Relaxed crystal structures

PaRu3B2 (P6/mmm), relaxed in r2SCAN:
{"group": "P6/mmm", "cell": {"a": 5.488, "c": 2.997}, "sites": [["Pa", "1a", 0, 0, 0], ["B", "2c", "1/3", "2/3", 0], ["Ru", "3g", 0.5, 0, 0.5]]}

PaRu2OsB (P4/mmm), relaxed in r2SCAN:
{"group": "P4/mmm", "cell": {"a": 4.185, "c": 4.188}, "sites": [["Pa", "1a", 0, 0, 0], ["B", "1d", 0.5, 0.5, 0.5], ["Os", "1c", 0.5, 0.5, 0], ["Ru", "2e", 0, 0.5, 0.5]]}

Pa2Ru3Os3B4 (P6/mmm), relaxed in r2SCAN:
{"group": "P6/mmm", "cell": {"a": 5.52, "c": 5.995}, "sites": [["Pa", "2e", 0, 0, 0.2513], ["B", "4h", "1/3", "2/3", 0.2494], ["Ru", "3f", 0.5, 0, 0], ["Os", "3g", 0.5, 0, 0.5]]}

Th2Ru3Os3B2 (R-3m), relaxed in r2SCAN:
{"group": "R-3m", "cell": {"a": 6.015, "c": 14.735}, "sites": [["Th", "3a", 0, 0, 0], ["Th", "3b", 0, 0, 0.5], ["B", "6c", 0, 0, 0.2507], ["Ru", "9e", 0.5, 0, 0], ["Os", "9d", 0.5, 0, 0.5]]}

Pa2Ru3Os2B4 (Fmmm), relaxed in r2SCAN:
{"group": "Fmmm", "cell": {"a": 5.493, "b": 9.451, "c": 11.609}, "sites": [["Pa", "8i", 0, 0, 0.1297], ["B", "16m", 0, 0.3407, 0.1319], ["Ru", "4b", 0, 0, 0.5], ["Ru", "8e", 0.25, 0.25, 0], ["Os", "8f", 0.25, 0.25, 0.25]]}

Th2Ru3Os2B4 (Fmmm), relaxed in r2SCAN:
{"group": "Fmmm", "cell": {"a": 5.526, "b": 9.69, "c": 11.709}, "sites": [["Th", "8i", 0, 0, 0.1386], ["B", "16m", 0, 0.3375, 0.1308], ["Ru", "4b", 0, 0, 0.5], ["Ru", "8e", 0.25, 0.25, 0], ["Os", "8f", 0.25, 0.25, 0.25]]}

Th2Ru3Ir3B4 (P6/mmm), relaxed in r2SCAN:
{"group": "P6/mmm", "cell": {"a": 5.59, "c": 6.052}, "sites": [["Th", "2e", 0, 0, 0.2467], ["B", "4h", "1/3", "2/3", 0.248], ["Ru", "3f", 0.5, 0, 0], ["Ir", "3g", 0.5, 0, 0.5]]}

Th2Ru3Ir3B4 (Cmmm), relaxed in r2SCAN:
{"group": "Cmmm", "cell": {"a": 5.586, "b": 9.678, "c": 6.056}, "sites": [["Th", "4k", 0, 0, 0.2493], ["B", "8n", 0, 0.3335, 0.2495], ["Ir", "2b", 0.5, 0, 0], ["Ru", "4e", 0.25, 0.25, 0], ["Ru", "2c", 0.5, 0, 0.5], ["Ir", "4f", 0.25, 0.25, 0.5]]}

Th2Ru3Ir3B4 (Imm2), relaxed in r2SCAN:
{"group": "Imm2", "cell": {"a": 6.053, "b": 9.681, "c": 5.587}, "sites": [["Th", "4c", 0.2489, 0, 0], ["B", "8e", 0.2515, 0.3334, -0.0014], ["Ru", "2a", 0, 0, 0.5011], ["Ir", "2b", 0, 0.5, -0.0006], ["Ru", "4d", 0, 0.2506, 0.2491], ["Ir", "4d", 0, 0.25, 0.7497]]}

Th2Ru3Ir3B4 (Imm2), relaxed in BEEF-vdW:
{"group": "Imm2", "cell": {"a": 6.091, "b": 9.735, "c": 5.62}, "sites": [["Th", "4c", 0.2491, 0, 0], ["B", "8e", 0.2514, 0.3334, -0.0014], ["Ru", "2a", 0, 0, 0.5013], ["Ir", "2b", 0, 0.5, -0.0005], ["Ru", "4d", 0, 0.2505, 0.2491], ["Ir", "4d", 0, 0.25, 0.7496]]}
